Relaxed structures: P3121 GaPO4(0001) on P63/mmc MoSe2(0001)

4 cells of GaPO4(0001) on 9 of MoSe2(0001), with [11-20] along [11-20]; the film is strained by +2.5% and +2.5% in the plane and −1.1% along its normal. The learned potential PET-MAD placed the film on the substrate, for up to three pairs of terminations. DFT then relaxed up to 6 Å on each side of the interface, with the rest of the substrate held and the rest of the film rigid, and the same atoms of each slab alone.

The interface (24 Ga, 36 Mo, 96 O, 24 P and 72 Se atoms), relaxed in r2SCAN+rVV10:
252
Lattice="9.9299 0 0 -4.9649 8.5995 0 0 0 60.48" pbc="T T F"
Se 1.66 0.955 6.954
Se 4.97 0.955 6.954
Se 8.28 0.955 6.954
Se 0.005 3.822 6.954
Se 3.315 3.822 6.954
Se 6.625 3.822 6.954
Se -1.65 6.688 6.954
Se 1.66 6.688 6.954
Se 4.97 6.688 6.954
Mo 0.003 1.91 8.609
Mo 3.313 1.91 8.609
Mo 6.623 1.91 8.609
Mo -1.652 4.777 8.609
Mo 1.658 4.777 8.609
Mo 4.968 4.777 8.609
Mo -3.307 7.643 8.609
Mo 0.003 7.643 8.609
Mo 3.313 7.643 8.609
Se 1.657 0.954 10.258
Se 4.967 0.954 10.258
Se 8.277 0.954 10.258
Se 0.002 3.82 10.258
Se 3.312 3.82 10.258
Se 6.622 3.82 10.258
Se -1.653 6.687 10.258
Se 1.657 6.687 10.258
Se 4.967 6.687 10.258
Se 0 1.911 13.543
Se 3.31 1.911 13.543
Se 6.62 1.911 13.543
Se -1.655 4.777 13.543
Se 1.655 4.777 13.543
Se 4.965 4.777 13.543
Se -3.31 7.644 13.543
Se 0 7.644 13.543
Se 3.31 7.644 13.543
Mo 1.655 0.956 15.202
Mo 4.965 0.956 15.202
Mo 8.275 0.956 15.202
Mo 0 3.822 15.202
Mo 3.31 3.822 15.202
Mo 6.62 3.822 15.202
Mo -1.655 6.689 15.202
Mo 1.655 6.689 15.202
Mo 4.965 6.689 15.202
Se 0 1.911 16.861
Se 3.31 1.911 16.861
Se 6.62 1.911 16.861
Se -1.655 4.777 16.861
Se 1.655 4.777 16.861
Se 4.965 4.777 16.861
Se -3.31 7.644 16.861
Se 0 7.644 16.861
Se 3.31 7.644 16.861
Se 1.655 0.956 20.106
Se 4.965 0.956 20.106
Se 8.275 0.956 20.106
Se 0 3.822 20.106
Se 3.31 3.822 20.106
Se 6.62 3.822 20.106
Se -1.655 6.689 20.106
Se 1.655 6.689 20.106
Se 4.965 6.689 20.106
Mo 0 1.911 21.765
Mo 3.31 1.911 21.765
Mo 6.62 1.911 21.765
Mo -1.655 4.777 21.765
Mo 1.655 4.777 21.765
Mo 4.965 4.777 21.765
Mo -3.31 7.644 21.765
Mo 0 7.644 21.765
Mo 3.31 7.644 21.765
Se 1.655 0.956 23.424
Se 4.965 0.956 23.424
Se 8.275 0.956 23.424
Se 0 3.822 23.424
Se 3.31 3.822 23.424
Se 6.62 3.822 23.424
Se -1.655 6.689 23.424
Se 1.655 6.689 23.424
Se 4.965 6.689 23.424
Se 2.914 2.039 26.714
Se 6.242 2.056 26.727
Se 1.255 4.94 26.728
Se 4.575 4.945 26.714
Se -2.045 4.951 26.741
Se -0.395 7.77 26.746
Se -0.394 2.068 26.757
Se -3.704 7.801 26.791
Se 2.917 7.803 26.755
Mo 2.924 3.96 28.348
Mo 1.265 1.137 28.419
Mo 4.577 1.097 28.371
Mo 7.878 1.114 28.418
Mo -0.399 3.988 28.395
Mo 6.22 3.978 28.373
Mo -2.039 6.835 28.435
Mo 1.267 6.841 28.408
Mo 4.547 6.831 28.415
Se 2.959 2.074 30.023
Se 6.199 2.078 30.035
Se 1.293 4.907 30.029
Se 4.543 4.891 30.023
Se -0.401 2.104 30.07
Se -2.069 4.912 30.06
Se -3.737 7.822 30.072
Se -0.377 7.804 30.07
Se 2.903 7.8 30.076
O 7.576 1.365 32.382
O 5.613 5.908 32.512
O 1.534 2.111 32.68
O -0.265 5.2 32.704
Ga -4.016 7.735 32.765
O 2.628 0.023 33.035
Ga 0.356 3.426 32.972
O 9.438 0.069 33.503
P 8.285 1.112 33.642
P 2.398 1.375 33.751
O 7.036 4.396 34.015
P 5.912 5.369 33.967
O 3.636 2.194 34.123
O -0.888 2.518 34.115
O 1.51 4.483 34.101
P 0.453 5.618 34.053
O 1.04 7.024 34.085
O -3.655 6.813 34.549
O 4.595 4.928 34.632
O 7.4 0.805 34.879
O 1.628 1.117 35.061
O -0.553 5.455 35.2
Ga 3.773 3.521 35.47
Ga -1.332 3.803 35.508
Ga 1.356 8.079 35.589
Ga -3.73 8.12 35.859
O -0.302 8.236 36.399
O 4.507 8.198 36.411
O 2.335 3.903 36.518
O 7.164 3.954 36.544
O 4.879 2.973 36.841
O -0.061 3.116 36.779
O -2.592 7.347 36.992
O 2.278 7.289 36.963
P 6.229 3.245 37.503
P 1.298 3.275 37.461
P 3.691 7.528 37.517
P -1.164 7.565 37.496
O 1.815 1.874 37.91
O 6.78 1.874 37.91
O -0.667 6.174 37.91
O 4.298 6.174 37.91
O 1.218 4.16 38.729
O 6.183 4.16 38.729
O -1.264 8.459 38.729
O 3.7 8.459 38.729
Ga 2.735 1.262 39.362
Ga 7.7 1.262 39.362
Ga 0.253 5.562 39.362
Ga 5.218 5.562 39.362
O -1.15 2.578 40.009
O 3.815 2.578 40.009
O -3.632 6.878 40.009
O 1.333 6.878 40.009
O 1.656 0.68 40.725
O 6.621 0.68 40.725
O -0.826 4.98 40.725
O 4.139 4.98 40.725
P -1.311 3.586 41.159
P 3.655 3.586 41.159
P -3.793 7.886 41.159
P 1.172 7.886 41.159
O 2.173 3.704 41.55
O 7.138 3.704 41.55
O -0.309 8.004 41.55
O 4.656 8.004 41.55
O -0.516 3.076 42.363
O 4.449 3.076 42.363
O -2.998 7.376 42.363
O 1.967 7.376 42.363
Ga 1.18 3.213 42.999
Ga 6.145 3.213 42.999
Ga -1.302 7.513 42.999
Ga 3.663 7.513 42.999
O 1.777 1.622 43.651
O 6.742 1.622 43.651
O -0.705 5.921 43.651
O 4.26 5.921 43.651
O 3.699 0.142 44.358
O 8.664 0.142 44.358
O 1.216 4.441 44.358
O 6.181 4.441 44.358
P 2.736 1.258 44.797
P 7.701 1.258 44.797
P 0.254 5.558 44.797
P 5.219 5.558 44.797
O -1.384 2.483 45.181
O 3.582 2.483 45.181
O -3.866 6.783 45.181
O 1.099 6.783 45.181
O 1.904 0.823 46.006
O 6.869 0.823 46.006
O -0.578 5.123 46.006
O 4.387 5.123 46.006
Ga -1.314 3.585 46.632
Ga 3.651 3.585 46.632
Ga -3.796 7.885 46.632
Ga 1.169 7.885 46.632
O 1.974 3.862 47.285
O 6.939 3.862 47.285
O -0.509 8.162 47.285
O 4.456 8.162 47.285
O -0.271 2.943 47.996
O 4.694 2.943 47.996
O -2.753 7.243 47.996
O 2.212 7.243 47.996
P 1.178 3.218 48.432
P 6.143 3.218 48.432
P -1.305 7.517 48.432
P 3.66 7.517 48.432
O 1.806 1.887 48.844
O 4.289 6.186 48.844
O 6.76 1.887 48.894
O -0.687 6.187 48.894
O 1.213 4.168 49.631
O 6.167 4.184 49.624
O -1.281 8.484 49.624
O 3.696 8.467 49.631
Ga 7.721 1.22 50.335
Ga 2.694 1.258 50.313
Ga 0.273 5.519 50.335
Ga 5.177 5.558 50.313
O 3.875 2.533 50.998
O -3.572 6.832 50.998
O -1.179 2.538 51.056
O 1.303 6.838 51.056
O 6.251 0.745 51.538
O -1.197 5.045 51.538
O 1.553 0.674 51.58
O 4.035 4.974 51.58
P 3.338 3.698 52.098
P -4.11 7.998 52.098
Ga 5.475 2.308 52.234
P -1.566 3.507 52.205
O 6.8 3.567 52.222
O 1.888 3.765 52.24
Ga -1.973 6.608 52.234
P 0.916 7.807 52.205
O -0.648 7.867 52.222
O 4.371 8.065 52.24
O 4.204 3.104 53.278
O -3.244 7.404 53.278
O -0.916 3.422 53.498
O 1.566 7.721 53.498

The strained slab of P3121 GaPO4(0001) alone (24 Ga, 96 O and 24 P atoms), relaxed in r2SCAN+rVV10:
144
Lattice="9.9299 0 0 -4.9649 8.5995 0 0 0 34.56" pbc="T T F"
O 8.285 1.954 6.734
O 5.349 5.972 6.799
O 1.26 2.091 7.002
O -0.472 5.032 6.999
O 2.408 0.012 7.264
Ga -0.192 3.186 7.263
Ga -4.171 7.685 7.288
O 4.234 8.535 7.89
P 2.184 1.376 8.005
P 8.288 1.171 8.06
O 6.715 4.225 8.127
P 5.684 5.267 8.186
O 3.445 2.163 8.382
P 0.23 5.402 8.362
O 0.932 6.766 8.393
O 1.12 4.181 8.548
O 7 0.719 8.762
O 4.368 4.899 8.914
O -3.752 6.666 8.896
O -0.956 2.297 8.952
O 1.51 1.009 9.35
O -0.839 5.408 9.489
Ga 3.696 3.433 9.771
Ga 1.29 7.921 9.79
Ga -1.283 3.752 10.113
Ga -3.739 8.009 10.184
O -0.309 8.204 10.707
O 4.503 8.215 10.741
O 2.268 3.884 10.825
O 7.007 3.919 10.774
O 4.787 2.954 11.232
O 2.282 7.331 11.248
O -0.12 3.079 11.333
O -2.596 7.335 11.357
P 6.167 3.229 11.84
P 1.306 3.267 11.836
P 3.689 7.535 11.844
P -1.159 7.567 11.829
O 1.832 1.881 12.247
O 6.797 1.881 12.247
O -0.651 6.181 12.247
O 4.314 6.181 12.247
O 1.235 4.167 13.066
O 6.2 4.167 13.066
O -1.248 8.466 13.066
O 3.717 8.466 13.066
Ga 2.752 1.269 13.699
Ga 7.717 1.269 13.699
Ga 0.269 5.569 13.699
Ga 5.234 5.569 13.699
O -1.133 2.585 14.346
O 3.832 2.585 14.346
O -3.616 6.885 14.346
O 1.349 6.885 14.346
O 1.673 0.687 15.062
O 6.638 0.687 15.062
O -0.81 4.987 15.062
O 4.155 4.987 15.062
P -1.294 3.593 15.496
P 3.671 3.593 15.496
P -3.776 7.893 15.496
P 1.189 7.893 15.496
O 2.19 3.711 15.887
O 7.155 3.711 15.887
O -0.292 8.01 15.887
O 4.673 8.01 15.887
O -0.499 3.083 16.7
O 4.466 3.083 16.7
O -2.982 7.383 16.7
O 1.983 7.383 16.7
Ga 1.197 3.22 17.337
Ga 6.162 3.22 17.337
Ga -1.286 7.52 17.337
Ga 3.679 7.52 17.337
O 1.794 1.628 17.989
O 6.759 1.628 17.989
O -0.688 5.928 17.989
O 4.277 5.928 17.989
O 3.715 0.149 18.695
O 8.68 0.149 18.695
O 1.233 4.448 18.695
O 6.198 4.448 18.695
P 2.753 1.265 19.134
P 7.718 1.265 19.134
P 0.271 5.565 19.134
P 5.235 5.565 19.134
O -1.367 2.49 19.518
O 3.598 2.49 19.518
O -3.849 6.789 19.518
O 1.116 6.789 19.518
O 1.921 0.83 20.343
O 6.886 0.83 20.343
O -0.562 5.13 20.343
O 4.403 5.13 20.343
Ga -1.297 3.592 20.969
Ga 3.668 3.592 20.969
Ga -3.78 7.892 20.969
Ga 1.185 7.892 20.969
O 1.99 3.869 21.623
O 6.955 3.869 21.623
O -0.492 8.169 21.623
O 4.473 8.169 21.623
O -0.254 2.95 22.333
O 4.711 2.95 22.333
O -2.737 7.25 22.333
O 2.228 7.25 22.333
P 1.194 3.224 22.77
P 6.159 3.224 22.77
P -1.288 7.524 22.77
P 3.677 7.524 22.77
O 1.823 1.893 23.181
O 6.777 1.894 23.231
O -0.671 6.194 23.231
O 4.306 6.193 23.181
O 1.23 4.174 23.968
O 6.183 4.191 23.961
O -1.264 8.491 23.961
O 3.712 8.474 23.968
Ga 2.711 1.265 24.65
Ga 5.194 5.565 24.65
Ga 7.737 1.226 24.672
Ga 0.29 5.526 24.672
O 3.892 2.54 25.335
O -3.556 6.839 25.335
O -1.163 2.545 25.393
O 1.32 6.845 25.393
O 1.569 0.681 25.918
O 6.267 0.752 25.875
O 4.052 4.981 25.918
O -1.18 5.052 25.875
P 3.354 3.705 26.436
P -4.093 8.005 26.436
P -1.549 3.514 26.543
P 0.933 7.814 26.543
Ga 5.491 2.315 26.571
O 6.816 3.574 26.559
O 1.905 3.772 26.577
Ga -1.956 6.615 26.571
O -0.631 7.874 26.559
O 4.387 8.072 26.577
O 4.22 3.111 27.616
O -3.227 7.411 27.616
O -0.9 3.429 27.836
O 1.583 7.728 27.836
